Relaxed structures: GaAs0.75Sb0.25/AlAs0.75Sb0.25 on AlAs0.75Sb0.25(110)

Each layer is strained to the substrate's lattice, and an alloy is one quasirandom cell.

Bulk GaAs0.75Sb0.25, strained in its (110) plane (12 As, 16 Ga and 4 Sb atoms), relaxed in r2SCAN+rVV10:
32
Lattice="8.1883 0 0 0 11.58 0 0 0 8.1438" pbc="T T T"
Ga 0.015 0.001 1.041
As 2.031 4.317 1.064
As 6.157 4.314 1.081
Ga 0.003 5.733 1.124
Ga 4.09 5.715 1.105
As 2.032 10.162 1.066
As 6.156 10.158 1.064
Ga 4.082 11.506 1.117
As 0.012 1.425 3.04
As 4.078 1.421 3.036
Ga 2.041 2.844 3.047
Ga 6.141 2.77 2.981
As 0.017 7.263 3.033
As 4.077 7.257 3.035
Ga 2.033 8.681 3.034
Ga 6.156 8.66 3.052
As 2.026 4.316 5.041
Ga 0.09 5.812 4.979
Ga 3.996 5.79 4.997
As 2.033 10.161 5.039
As 6.156 10.16 5.038
Ga 4.095 11.527 4.985
Ga 0 0.021 5.068
Sb 6.153 4.324 5.056
As 0.02 1.426 7.143
Sb 4.087 1.428 7.138
Ga 1.965 2.96 7.129
Sb 0.015 7.264 7.139
Sb 4.077 7.267 7.138
Ga 6.141 8.841 7.121
Ga 2.045 8.865 7.138
Ga 6.24 2.892 7.227

A superlattice of the two layers (32 Al, 48 As, 32 Ga and 16 Sb atoms), relaxed in r2SCAN:
128
Lattice="8.1883 0 0 0 11.58 0 0 0 32.6745" pbc="T T T"
Ga 0.016 0.005 1.04
As 2.03 4.318 1.057
As 6.158 4.32 1.074
Ga 0.004 5.738 1.122
Ga 4.089 5.719 1.1
As 2.033 10.164 1.066
As 6.155 10.161 1.061
Ga 4.081 11.514 1.115
As 0.012 1.429 3.037
As 4.079 1.425 3.035
Ga 2.041 2.849 3.045
Ga 6.142 2.776 2.979
As 0.017 7.265 3.033
As 4.077 7.258 3.032
Ga 2.034 8.682 3.035
Ga 6.156 8.662 3.051
As 2.026 4.317 5.042
Ga 0.09 5.814 4.979
Ga 3.995 5.792 4.995
As 2.034 10.161 5.041
As 6.156 10.161 5.039
Ga 4.095 11.529 4.984
Ga 0.001 0.022 5.065
Sb 6.153 4.326 5.057
As 0.02 1.427 7.143
Sb 4.088 1.429 7.138
Ga 1.965 2.961 7.131
Sb 0.015 7.266 7.14
Sb 4.077 7.268 7.139
Ga 6.141 8.842 7.122
Ga 2.045 8.866 7.142
Ga 6.24 2.894 7.228
Ga 0.015 0.004 9.187
As 2.031 4.319 9.21
As 6.158 4.316 9.225
As 2.033 10.165 9.213
As 6.156 10.159 9.209
Ga 0.004 5.735 9.269
Ga 4.091 5.718 9.251
Ga 4.082 11.51 9.262
Ga 6.142 2.774 11.129
As 0.013 1.428 11.186
As 4.079 1.424 11.181
Ga 2.042 2.848 11.194
As 0.018 7.266 11.179
As 4.077 7.258 11.183
Ga 2.034 8.684 11.183
Ga 6.156 8.663 11.2
Ga 0.091 5.818 13.126
Ga 3.996 5.794 13.147
Ga 4.096 11.531 13.13
Ga 0.001 0.024 13.215
As 2.026 4.32 13.19
Sb 6.154 4.329 13.205
As 2.034 10.166 13.189
As 6.156 10.164 13.188
As 0.022 1.424 15.297
Sb 4.087 1.424 15.289
Ga 1.967 2.958 15.276
Sb 0.015 7.263 15.291
Sb 4.077 7.266 15.294
Ga 6.141 8.841 15.268
Ga 2.045 8.865 15.285
Ga 6.24 2.893 15.374
Al 0.015 11.578 17.338
As 2.032 4.31 17.369
As 6.157 4.311 17.385
Al 0.004 5.722 17.435
Al 4.089 5.704 17.421
As 2.027 10.16 17.371
As 6.161 10.155 17.368
Al 4.081 11.492 17.427
As 0.017 1.414 19.348
As 4.073 1.419 19.344
Al 6.144 2.755 19.278
As 0.016 7.27 19.336
As 4.077 7.266 19.34
Al 2.032 8.684 19.344
Al 2.038 2.839 19.354
Al 6.156 8.663 19.36
Al 0.1 5.813 21.286
Al 3.986 5.791 21.303
As 6.16 10.161 21.35
Al 4.094 11.52 21.294
Al 0 0.022 21.386
As 2.027 4.302 21.356
Sb 6.152 4.315 21.371
As 2.028 10.162 21.351
As 0.024 1.412 23.474
Sb 4.08 1.419 23.469
Al 1.953 2.965 23.461
Sb 0.014 7.257 23.474
Sb 4.077 7.258 23.474
Al 2.046 8.883 23.468
Al 6.14 8.859 23.452
Al 6.248 2.887 23.568
Al 0.015 0.001 25.528
As 2.03 4.31 25.552
As 6.157 4.314 25.569
Al 0.004 5.726 25.621
Al 4.088 5.707 25.604
As 2.027 10.16 25.56
As 6.16 10.158 25.557
Al 4.081 11.498 25.614
As 0.017 1.417 27.536
As 4.073 1.421 27.534
Al 2.038 2.841 27.54
Al 6.143 2.758 27.465
As 0.015 7.27 27.526
As 4.077 7.265 27.526
Al 2.032 8.682 27.532
Al 6.155 8.662 27.547
As 2.027 4.3 29.542
Al 0.1 5.811 29.474
Al 3.986 5.789 29.489
As 2.028 10.159 29.537
As 6.16 10.159 29.536
Al 4.094 11.519 29.483
Al 0 0.02 29.574
Sb 6.152 4.313 29.56
Al 1.951 2.967 31.649
Al 6.141 8.86 31.64
As 0.023 1.415 31.657
Sb 4.082 1.424 31.655
Sb 0.014 7.259 31.66
Sb 4.078 7.261 31.656
Al 2.045 8.884 31.657
Al 6.249 2.888 31.758
